Relaxed surfaces of La5Cu3Si4GaFBr (R3m)

Miller indices refer to the conventional cell with roughly a = 4.2 Å, c = 66.8 Å. A slab's termination, or an adsorbate's site, needn't be the most stable one. Unless it was free, the lattice is the bulk crystal's, which may come from another functional.

A (0001) slab (1 Br, 3 Cu, 1 F, 1 Ga, 5 La and 4 Si atoms), relaxed in r2SCAN+rVV10 with the first 7 atoms held:
15
Lattice="4.1669 0 0 -2.0835 3.6087 0 0 0 35.3991" pbc="T T F"
La 0 2.406 13.947
Si 0 0 16.029
Ga 2.083 1.203 16.397
La 0 2.406 18.47
Cu 0 0 20.541
Si 2.083 1.203 20.619
La 0 2.406 22.635
Br 0 0 7.921
La 0 2.406 9.842
Si 2.083 1.203 11.769
Cu 0 0 11.887
Cu 2.083 1.203 24.711
Si 0 0 24.876
La 0 2.406 26.783
F 2.083 1.203 27.797

A (01-12) slab (3 Br, 9 Cu, 3 F, 3 Ga, 15 La and 12 Si atoms), relaxed in r2SCAN+rVV10 with the first 24 atoms held:
45
Lattice="4.1669 0 0 0 22.3336 0 0 0 29.7991" pbc="T T F"
Cu 0 0.984 12.156
La 2.083 12.575 12.202
Si 0 5.234 12.616
La 2.083 16.631 12.641
La 2.083 21.129 13.129
La 2.083 2.935 13.577
Si 0 14.336 13.602
La 2.083 7.092 14.027
Ga 0 18.938 14.101
Br 2.083 10.281 14.373
Si 0 0.802 14.556
Cu 2.083 14.257 14.804
Cu 0 4.858 14.995
F 0 7.721 15.306
Si 2.083 18.443 15.257
Cu 2.083 0.595 15.743
La 0 12.186 15.789
Si 2.083 4.845 16.204
La 0 16.243 16.229
La 0 20.74 16.716
La 0 2.547 17.165
Si 2.083 13.947 17.19
La 0 6.703 17.615
Ga 2.083 18.549 17.689
Cu 0 5.752 8.205
Si 2.083 5.676 9.104
La 0 21.456 9.729
La 0 3.337 9.983
Ga 2.083 19.327 10.413
La 0 7.538 10.584
Br 0 10.814 10.679
Si 2.083 1.156 10.927
Cu 2.083 5.205 11.421
Si 0 18.903 11.67
F 2.083 8.197 11.784
Si 2.083 0.439 18.084
Br 0 9.918 18.061
Cu 0 13.994 18.402
F 2.083 7.256 18.618
Si 0 17.915 18.804
Cu 0 0.283 19.035
La 2.083 11.899 19.403
La 2.083 15.999 19.834
Si 0 13.651 20.767
Cu 2.083 13.671 21.683

A (11-20) slab (5 Br, 15 Cu, 5 F, 5 Ga, 25 La and 20 Si atoms), relaxed in r2SCAN+rVV10:
75
Lattice="7.2173 0 0 2.4058 22.2036 0 0 0 23.9739" pbc="T T F"
Ga 4.857 19.881 7.603
Br 7.196 11.566 7.656
Si 2.255 2.128 7.813
La 7.189 4.086 7.805
Si 5.002 6.351 7.841
La 2.329 13.748 7.8
Si 4.678 15.435 7.825
La 2.468 17.759 7.822
Si 7.304 19.856 7.771
La 2.45 22.074 7.805
Cu 4.571 1.955 8.042
La 7.25 8.358 8.043
Cu 6.997 15.64 8.036
Cu 2.697 6.09 8.066
F 2.186 9.166 8.256
Br 3.517 11.647 9.781
La 5.995 13.545 9.833
Si 3.65 19.893 9.828
Cu 1.236 1.973 9.928
Si 6.097 1.982 9.867
La 3.65 4.072 9.889
Cu 6.047 6.131 9.949
Si 1.194 6.219 9.898
La 3.668 8.327 9.877
Si 8.452 15.547 9.912
Cu 3.606 15.554 9.94
La 6.008 17.713 9.919
Ga 8.426 19.874 9.884
La 6.022 22.085 9.898
F 6.068 9.169 9.951
Cu 4.833 1.918 11.987
Si 2.428 2.02 11.987
La 7.228 4.062 11.987
Cu 2.456 6.128 11.987
Si 4.852 6.274 11.987
La 7.28 8.259 11.987
F 2.441 9.051 11.987
Br 7.188 11.524 11.987
La 2.38 13.581 11.987
Si 4.824 15.461 11.987
Cu 7.206 15.543 11.987
La 2.415 17.69 11.987
Ga 4.794 19.866 11.987
Si 7.232 19.91 11.987
La 2.439 22.097 11.987
Cu 1.236 1.973 14.045
Cu 6.047 6.131 14.025
F 6.068 9.169 14.023
Cu 3.606 15.554 14.033
Si 6.097 1.982 14.106
La 3.65 4.072 14.085
Si 1.194 6.219 14.076
La 3.668 8.327 14.097
La 5.995 13.545 14.141
Si 8.452 15.547 14.061
La 6.008 17.713 14.055
Si 3.65 19.893 14.146
Ga 8.426 19.874 14.09
La 6.022 22.085 14.075
Br 3.517 11.647 14.193
F 2.186 9.166 15.717
Cu 4.571 1.955 15.932
Cu 2.697 6.09 15.908
La 7.25 8.358 15.931
Cu 6.997 15.64 15.938
Si 5.002 6.351 16.133
Si 4.678 15.435 16.149
Si 2.255 2.128 16.161
La 7.189 4.086 16.168
La 2.329 13.748 16.173
La 2.468 17.759 16.152
Si 7.304 19.856 16.203
La 2.45 22.074 16.169
Br 7.196 11.566 16.317
Ga 4.857 19.881 16.371

A (11-26) slab (5 Br, 15 Cu, 5 F, 5 Ga, 25 La and 20 Si atoms), relaxed in r2SCAN+rVV10 with the first 31 atoms held:
75
Lattice="7.2173 0 0 2.4058 22.5912 0 0 0 27.4754" pbc="T T F"
La 6.014 21.4 11.832
Br 7.217 10.548 11.915
Cu 1.203 0.845 12.214
Si 6.014 0.921 12.228
La 2.406 12.559 12.293
La 3.609 2.902 12.6
Si 4.812 14.429 12.644
Cu 7.217 14.478 12.653
Cu 6.014 4.931 12.981
Si 1.203 5.046 13.003
La 2.406 16.57 13.045
La 3.609 7.011 13.371
Si 7.217 18.617 13.43
F 6.014 7.761 13.512
Ga 4.812 18.978 13.497
La 2.406 21.016 13.88
Br 3.609 10.164 13.963
Si 2.406 0.536 14.276
Cu 4.812 0.46 14.262
La 6.014 12.175 14.341
La 7.217 2.518 14.648
Si 8.42 14.044 14.691
Cu 3.609 14.094 14.701
Cu 2.406 4.546 15.029
Si 4.812 4.662 15.05
La 6.014 16.185 15.093
La 7.217 6.626 15.419
Si 3.609 18.233 15.477
Ga 8.42 18.594 15.545
F 2.406 7.377 15.56
La 6.014 20.632 15.928
Br 7.378 11.526 7.829
La 2.371 13.551 8.189
Si 4.698 15.258 8.574
Cu 7.021 15.413 8.807
La 2.469 17.517 8.965
Ga 4.839 19.692 9.177
Si 7.287 19.493 9.318
Br 3.522 11.172 9.739
La 2.378 21.736 9.787
La 6.005 12.961 10.119
Si 2.22 1.253 10.15
Cu 4.534 1.196 10.383
La 7.191 3.287 10.536
Si 8.459 14.898 10.616
Cu 3.609 14.95 10.656
Si 4.956 5.42 10.928
La 6.002 17.052 11.02
Cu 2.655 5.211 11.133
Si 3.638 19.16 11.351
Ga 8.414 19.27 11.431
La 7.231 7.371 11.485
F 2.13 8.167 11.937
Br 7.309 9.795 15.982
Cu 1.209 0.077 16.281
Si 6.076 0.088 16.345
La 2.362 11.9 16.391
Cu 7.009 13.834 16.584
La 3.615 2.12 16.714
Si 4.692 13.573 16.743
Cu 6.002 4.115 17.032
Si 1.158 4.171 17.068
La 2.469 15.898 17.153
La 3.633 6.255 17.462
F 6.016 7.108 17.637
Si 7.291 17.882 17.551
Ga 4.834 18.031 17.705
La 2.421 20.155 17.954
Cu 6.961 22.297 18.145
Si 4.638 22.353 18.373
F 1.843 7.258 18.689
La 7.157 1.704 18.763
Cu 2.612 3.824 18.897
Si 4.908 3.989 19.169
La 7.273 5.805 19.248

A (10-11) slab (3 Br, 9 Cu, 3 F, 3 Ga, 15 La and 12 Si atoms), relaxed in r2SCAN+rVV10 with the first 19 atoms held:
45
Lattice="4.1669 0 0 -2.0835 22.2362 0 0 0 28.348" pbc="T T F"
Ga 0 20.192 11.872
Si 0 15.57 12.123
Si 0 6.428 12.618
Cu 0 2.159 12.849
Si 2.083 19.89 13.093
Cu 2.083 15.686 13.321
Br 2.083 11.693 13.538
La 2.083 8.489 13.711
La 2.083 4.315 13.937
La 2.083 0.157 14.163
La 0 17.875 14.407
La 0 13.801 14.628
F 0 9.317 14.871
Cu 0 6.441 15.027
Si 0 2.367 15.247
Ga 2.083 20.387 15.476
Si 2.083 15.765 15.726
Si 2.083 6.623 16.222
Cu 2.083 2.355 16.453
Cu 0 6.268 8.173
Ga 2.083 20.316 8.374
Si 2.083 6.334 9.079
Si 0 19.581 9.523
Br 0 11.633 9.87
La 0 8.394 10.243
La 0 4.152 10.306
La 2.083 22.226 10.693
La 2.083 17.748 10.887
La 2.083 13.599 11.14
F 2.083 9.226 11.335
Cu 2.083 6.223 11.44
Si 2.083 2.211 11.602
Si 0 20.209 16.791
Cu 0 15.942 16.902
La 0 8.733 17.213
Br 0 11.929 17.204
La 0 4.517 17.539
La 0 0.344 17.681
La 2.083 18.12 17.912
F 2.083 9.446 18.106
La 2.083 14.064 18.245
Si 2.083 2.519 18.801
Si 0 16.031 19.287
Cu 0 2.502 19.733
Cu 2.083 16.227 20.185

A (1 0 -1 10) slab (4 Br, 12 Cu, 4 F, 4 Ga, 20 La and 16 Si atoms), relaxed in r2SCAN+rVV10 with the first 24 atoms held:
60
Lattice="4.1669 0 0 0 25.2526 0 0 0 29.3511" pbc="T T F"
La 2.083 16.624 12.12
Si 0 13.904 12.226
Si 0 19.086 12.155
Br 2.083 4.967 12.963
La 0 7.339 13.046
Si 2.083 9.585 13.198
Cu 2.083 19.591 13.249
La 0 22.004 13.31
Cu 2.083 24.392 13.384
Cu 0 10.202 14.231
Ga 0 15.373 14.166
La 2.083 12.646 14.275
Si 0 25.068 14.386
La 2.083 2.146 14.491
F 0 3.391 15.185
La 0 18.343 15.293
Si 2.083 20.805 15.328
Si 2.083 15.623 15.399
Br 0 6.686 16.136
La 2.083 9.058 16.219
Si 0 11.304 16.371
Cu 0 21.31 16.422
La 2.083 23.723 16.483
Cu 0 0.859 16.557
Ga 0 11.546 7.719
Si 2.083 12.353 8.935
La 0 14.883 8.928
Si 2.083 17.124 9.18
Br 0 3.221 9.641
La 2.083 5.584 9.862
Cu 0 17.809 10.048
Si 0 7.609 10.134
La 2.083 20.178 10.179
Cu 0 22.706 10.511
Cu 2.083 8.376 11.042
La 0 10.852 10.993
Ga 2.083 13.469 11.069
Si 2.083 23.37 11.158
La 0 0.481 11.374
F 2.083 1.703 12.025
Cu 2.083 11.929 17.379
Ga 2.083 17.01 17.401
La 0 14.434 17.453
Si 2.083 1.47 17.565
La 0 3.882 17.656
F 2.083 5.171 18.338
La 2.083 20.026 18.409
Si 0 17.593 18.609
Si 0 22.474 18.551
Cu 2.083 22.983 19.315
Br 2.083 8.463 19.365
La 0 10.839 19.403
Si 2.083 13.021 19.546
La 0 0.23 19.58
Cu 2.083 2.472 19.736
Cu 0 13.827 20.197
La 2.083 16.008 20.379
Si 0 3.166 20.563
La 2.083 5.412 20.758
F 0 6.478 21.309

A (11-23) slab (5 Br, 15 Cu, 5 F, 5 Ga, 25 La and 20 Si atoms), relaxed in r2SCAN+rVV10 with the first 29 atoms held:
75
Lattice="7.2173 0 0 -1.2029 22.3012 0 0 0 25.7834" pbc="T T F"
Cu 4.812 1.634 11.083
Si 2.406 1.711 11.09
La 0 3.718 11.278
Cu 2.406 5.773 11.471
Si 4.812 5.89 11.482
La 0 7.88 11.669
F 2.406 8.641 11.74
Br 0 11.075 11.969
La 2.406 13.112 12.16
Si 4.812 15.006 12.338
Cu 0 15.056 12.342
La 2.406 17.175 12.541
Si 0 19.248 12.736
Ga 4.812 19.614 12.77
La 2.406 21.679 12.964
Cu 1.203 1.439 13.157
Si 6.014 1.516 13.164
La 3.609 3.524 13.353
Cu 6.014 5.579 13.546
Si 1.203 5.696 13.557
La 3.609 7.686 13.743
F 6.014 8.446 13.815
Br 3.609 10.88 14.043
La 6.014 12.917 14.234
Si 1.203 14.811 14.412
Cu 3.609 14.861 14.417
La 6.014 16.98 14.615
Si 3.609 19.054 14.81
Ga 1.203 19.419 14.844
Br 0.155 11.636 7.797
La 2.313 13.758 7.952
Si 4.689 15.417 8.207
Cu -0.21 15.607 8.426
La 2.46 17.731 8.395
Ga 4.83 19.904 8.398
Si 0.063 19.732 8.559
La 2.376 22.015 8.823
Si 5.825 1.852 8.993
Cu 0.921 1.798 9.234
La 3.578 3.914 9.191
Si 1.335 6.084 9.378
Cu 6.253 5.905 9.602
Br 3.456 11.416 9.672
La 3.601 8.066 9.755
La 6 13.278 9.964
F 5.61 9.003 10.321
Si 1.228 15.275 10.282
Cu 3.599 15.301 10.306
La 5.993 17.452 10.478
Si 3.632 19.586 10.617
Ga 1.192 19.704 10.682
La 6.001 21.837 10.888
La 5.991 21.423 15.041
Cu 4.811 1.224 15.196
Si 2.456 1.247 15.259
La -0.001 3.305 15.448
Cu 2.379 5.331 15.579
Si 4.762 5.371 15.598
La 0.025 7.605 15.831
F 2.492 8.298 15.92
Br 0.216 10.774 16.092
La 2.402 12.88 16.324
Cu -0.18 14.79 16.319
Si 4.724 14.575 16.493
La 2.465 16.884 16.702
Si 0.069 18.884 16.905
F 5.373 8.521 17.011
Cu 0.938 1.02 17.08
Ga 4.826 19.037 17.057
La 2.404 21.189 17.105
Si 5.832 1.068 17.301
Cu 6.201 5.202 17.449
La 3.551 3.074 17.514
Si 1.266 5.363 17.711
La 3.653 7.134 17.68

A (11-29) slab (6 Br, 18 Cu, 6 F, 6 Ga, 30 La and 24 Si atoms), relaxed in r2SCAN+rVV10 with the first 34 atoms held:
90
Lattice="7.2173 0 0 -1.2029 23.0666 0 0 0 27.4756" pbc="T T F"
F 6.014 3.65 11.514
Cu 3.609 19.377 11.613
Si 1.203 19.452 11.634
La 2.406 12.465 11.831
Br 3.609 6.003 12.176
La 6.014 21.392 12.18
Si 0 14.469 12.395
Ga 4.812 14.823 12.495
Cu 2.406 0.313 12.739
La 6.014 7.972 12.731
Si 4.812 0.426 12.771
La 2.406 16.819 13.057
Si 1.203 9.803 13.246
La 0 2.35 13.313
Cu 3.609 9.852 13.26
F 2.406 3.085 13.52
Cu 0 18.813 13.618
Si 4.812 18.887 13.639
La 6.014 11.9 13.837
Br 0 5.438 14.182
La 2.406 20.828 14.185
Si 3.609 13.905 14.401
Ga 1.203 14.258 14.5
La 2.406 7.408 14.736
Cu 4.812 22.815 14.745
Si 0 22.928 14.776
La 6.014 16.255 15.062
La 3.609 1.785 15.318
Si 4.812 9.239 15.252
Cu 0 9.287 15.265
F 6.014 2.52 15.525
Cu 3.609 18.248 15.624
Si 1.203 18.323 15.645
La 2.406 11.335 15.842
La 2.341 13.685 7.97
Br 3.759 7.422 8.111
Ga 4.811 15.735 8.221
La 5.873 22.504 8.297
Si 0.062 15.727 8.398
Si 4.887 1.497 8.733
La 5.873 9.512 8.66
Cu 2.592 1.298 8.922
La 2.402 17.912 9.075
Si 1.167 11.084 9.237
Cu 3.521 11.216 9.399
La -0.028 3.4 9.462
Si 4.739 20.065 9.587
Cu -0.145 19.971 9.764
Br -0.17 6.764 9.925
La 6.025 13.135 9.87
F 1.974 4.245 10.182
La 2.415 21.933 10.196
Si 3.634 15.248 10.395
Ga 1.196 15.323 10.48
La 2.372 8.549 10.573
Si 1.155 0.919 10.738
Cu 5.995 0.774 10.755
La 6.002 17.363 11.006
La 3.592 2.946 11.308
Si 4.792 10.351 11.252
Cu -0.027 10.47 11.26
La 6.019 20.203 16.227
Br 3.498 4.93 16.409
Ga 4.819 13.536 16.445
Si 0.038 13.38 16.467
Cu 1.185 22.182 16.687
Si 3.566 22.211 16.731
La 5.999 6.716 16.816
La 2.462 15.653 16.865
Si 1.228 8.653 17.177
Cu 3.605 8.768 17.256
La 0.03 1.334 17.358
F 2.488 1.973 17.563
Cu -0.009 17.472 17.625
Si 4.852 17.642 17.641
La 5.909 10.871 17.95
Br 0.28 4.395 18.303
La 2.22 19.521 18.258
Si 3.607 12.843 18.419
Cu 5.007 21.753 18.509
F 5.347 2.034 18.619
Ga 1.184 13.369 18.817
Si 0.061 21.861 18.794
La 2.351 6.618 18.929
Cu -0.201 8.302 18.958
La 3.659 0.52 19.076
La 5.792 15.056 19.114
Si 4.767 8.093 19.204
Cu 3.315 16.999 19.287
Si 1.109 16.404 19.488

A (02-21) slab (6 Br, 18 Cu, 6 F, 6 Ga, 30 La and 24 Si atoms), relaxed in r2SCAN+rVV10 with the first 55 atoms held:
90
Lattice="4.1669 0 0 -2.0835 44.4235 0 0 0 30.923" pbc="T T F"
La 0 30.368 12.086
Br 0 33.575 12.173
Si 0 41.782 12.395
Cu 2.083 1.869 12.517
Si 2.083 6.142 12.633
Si 2.083 15.294 12.881
Ga 2.083 19.921 13.006
Si 2.083 24.141 13.121
Cu 2.083 28.22 13.231
F 2.083 31.099 13.309
La 2.083 35.588 13.431
La 2.083 39.667 13.541
La 2.083 44.189 13.664
La 0 3.929 13.776
La 0 8.108 13.89
Br 0 11.315 13.976
Cu 0 15.312 14.085
Si 0 19.521 14.199
Cu 0 24.032 14.321
Si 0 28.305 14.437
Si 0 37.457 14.685
Ga 0 42.084 14.81
Si 2.083 1.881 14.924
Cu 2.083 5.96 15.035
F 2.083 8.839 15.113
La 2.083 13.328 15.234
La 2.083 17.407 15.345
La 2.083 21.929 15.467
La 2.083 26.091 15.58
La 2.083 30.271 15.693
Br 2.083 33.478 15.78
Cu 2.083 37.475 15.888
Si 2.083 41.684 16.002
Cu 0 1.771 16.125
Si 0 6.044 16.24
Si 0 15.196 16.488
Ga 0 19.823 16.614
Si 0 24.044 16.728
Cu 0 28.122 16.838
F 0 31.001 16.916
La 0 35.491 17.038
La 0 39.569 17.148
La 0 44.092 17.271
La 2.083 3.831 17.384
La 2.083 8.01 17.497
Br 2.083 11.217 17.584
Cu 2.083 15.214 17.692
Si 2.083 19.423 17.806
Cu 2.083 23.934 17.928
Si 2.083 28.207 18.044
Si 2.083 37.359 18.292
Ga 2.083 41.986 18.417
Si 0 1.783 18.532
F 0 8.741 18.72
La 0 13.23 18.842
Cu 2.083 6.308 8.197
Si 0 6.299 9.1
Ga 0 20.321 9.516
Cu 0 28.351 9.933
La 2.083 4.037 10.163
Br 2.083 11.544 10.318
La 0 44.226 10.261
La 2.083 8.277 10.423
Si 2.083 19.499 10.616
Si 2.083 28.397 10.845
Ga 2.083 42.169 11.12
Si 0 1.938 11.28
Cu 0 6.014 11.445
F 0 9.024 11.571
La 0 13.402 11.745
La 0 17.563 11.818
La 0 22.027 11.988
La 0 26.182 11.981
La 0 17.321 18.863
La 0 21.808 18.978
La 0 25.991 19.185
La 0 30.237 19.197
Cu 2.083 1.725 19.461
Br 0 33.454 19.489
Cu 0 37.514 19.498
Si 0 41.445 19.58
Si 2.083 15.117 20.06
F 2.083 30.882 20.137
Si 2.083 23.866 20.272
La 2.083 35.515 20.673
La 2.083 39.63 20.765
Cu 0 15.226 20.968
Cu 0 23.791 21.198
Si 0 37.37 21.888
Cu 2.083 37.47 22.799

A (1 0 -1 10) slab (4 Br, 12 Cu, 4 F, 4 Ga, 20 La and 16 Si atoms), relaxed in r2SCAN+rVV10 with the first 23 atoms held:
60
Lattice="4.1669 0 0 0 25.2526 0 0 0 28.2236" pbc="T T F"
La 0 17.653 11.919
Cu 2.083 4.652 12.122
Si 2.083 19.899 12.07
La 0 7.065 12.182
Cu 2.083 9.453 12.257
Ga 0 0.435 13.038
Cu 0 20.516 13.104
La 2.083 22.96 13.148
Si 0 10.129 13.258
La 2.083 12.46 13.364
F 0 13.705 14.058
La 0 3.404 14.166
Si 2.083 5.866 14.2
Si 2.083 0.685 14.271
Br 0 17 15.009
La 2.083 19.372 15.092
Si 0 21.617 15.243
Cu 0 6.371 15.295
La 2.083 8.784 15.355
Cu 0 11.172 15.43
Ga 2.083 2.154 16.211
Cu 2.083 22.235 16.277
La 0 24.679 16.321
La 0 25.107 7.791
Si 2.083 22.68 7.929
Si 2.083 2.095 8.099
Br 0 13.532 8.475
La 2.083 15.903 8.685
Cu 0 2.821 8.952
La 2.083 5.21 9.047
Si 0 17.922 8.997
Cu 0 7.75 9.379
La 0 21.165 9.719
Cu 2.083 18.677 9.912
Si 2.083 8.42 10.026
Ga 2.083 23.798 9.979
La 0 10.787 10.242
F 2.083 12.004 10.891
Si 0 4.164 11.009
La 2.083 1.693 11.072
Si 0 24.283 11.088
Br 2.083 15.253 11.715
Si 2.083 11.788 16.44
La 0 14.199 16.532
F 2.083 15.492 17.211
Si 0 2.556 17.379
La 2.083 5.097 17.42
Si 0 7.581 17.388
Cu 2.083 8.084 18.178
Br 2.083 18.78 18.239
La 0 21.154 18.294
Si 2.083 23.357 18.447
La 0 10.56 18.471
Cu 2.083 12.799 18.609
Cu 0 24.136 19.086
La 2.083 1.168 19.436
Si 0 13.494 19.438
Ga 0 3.567 19.605
La 2.083 15.738 19.634
F 0 16.804 20.181

A (20-25) slab (6 Br, 18 Cu, 6 F, 6 Ga, 30 La and 24 Si atoms), relaxed in r2SCAN+rVV10 with the first 49 atoms held:
90
Lattice="4.1669 0 0 -2.0835 44.8127 0 0 0 29.9625" pbc="T T F"
Cu 2.083 1.852 12.032
Cu 0 28.459 12.07
La 2.083 17.643 12.321
La 0 8.231 12.382
Si 0 24.416 12.617
Si 0 42.194 12.637
La 0 4.088 12.943
La 2.083 13.599 12.868
Ga 0 20.232 13.184
Si 2.083 28.737 13.246
Cu 0 38.021 13.202
F 2.083 9.149 13.471
La 2.083 44.774 13.502
Br 0 34.059 13.739
Si 0 15.646 13.805
Cu 2.083 24.501 13.82
Cu 2.083 6.295 13.858
La 2.083 40.291 14.109
La 0 30.879 14.17
Si 2.083 2.252 14.405
Si 2.083 20.03 14.425
La 0 26.737 14.731
La 2.083 36.248 14.657
Si 0 6.573 15.034
Cu 2.083 15.857 14.99
Ga 0 42.881 14.972
La 0 22.61 15.29
F 2.083 31.798 15.259
Br 2.083 11.895 15.527
Cu 0 2.337 15.608
Cu 2.083 28.944 15.646
Si 0 38.294 15.593
La 0 18.127 15.897
La 2.083 8.715 15.958
Si 2.083 24.9 16.193
Si 2.083 42.678 16.213
La 0 14.084 16.445
La 2.083 4.573 16.519
Ga 2.083 20.717 16.76
Si 0 29.221 16.822
Cu 2.083 38.506 16.778
F 0 9.634 17.047
La 2.083 0.446 17.078
Br 2.083 34.543 17.315
Cu 0 6.78 17.434
Si 2.083 16.13 17.381
Cu 0 24.985 17.396
La 2.083 31.364 17.746
La 0 40.776 17.685
Ga 0 42.216 7.876
Cu 2.083 28.195 8.829
Si 2.083 41.588 9.103
La 2.083 3.634 9.571
Ga 2.083 20.051 9.68
Si 0 28.34 9.719
Br 2.083 33.675 10.048
La 0 44.282 10.062
Cu 0 5.729 10.519
La 0 39.864 10.607
La 2.083 30.494 10.711
Si 0 1.773 10.77
Si 0 19.414 10.892
La 2.083 26.27 11.146
La 0 35.72 11.188
Si 2.083 6.13 11.41
Ga 2.083 42.359 11.4
F 0 31.418 11.737
Br 0 11.516 11.823
La 2.083 22.145 11.836
Si 2.083 37.737 11.978
Si 0 2.517 17.95
Si 0 20.629 18.087
La 0 36.744 18.219
La 2.083 27.213 18.302
Si 2.083 7.051 18.469
Cu 0 16.394 18.536
F 0 32.14 18.594
La 2.083 23.074 18.783
Cu 2.083 2.806 18.889
Si 2.083 38.788 19.149
Br 0 12.394 19.153
La 0 9.082 19.438
La 2.083 18.638 19.378
Si 0 25.326 19.727
La 2.083 14.589 20.018
Cu 0 39 20.04
F 2.083 9.906 20.306
Cu 2.083 25.388 20.656
Si 0 16.648 20.9
Cu 2.083 16.908 21.782
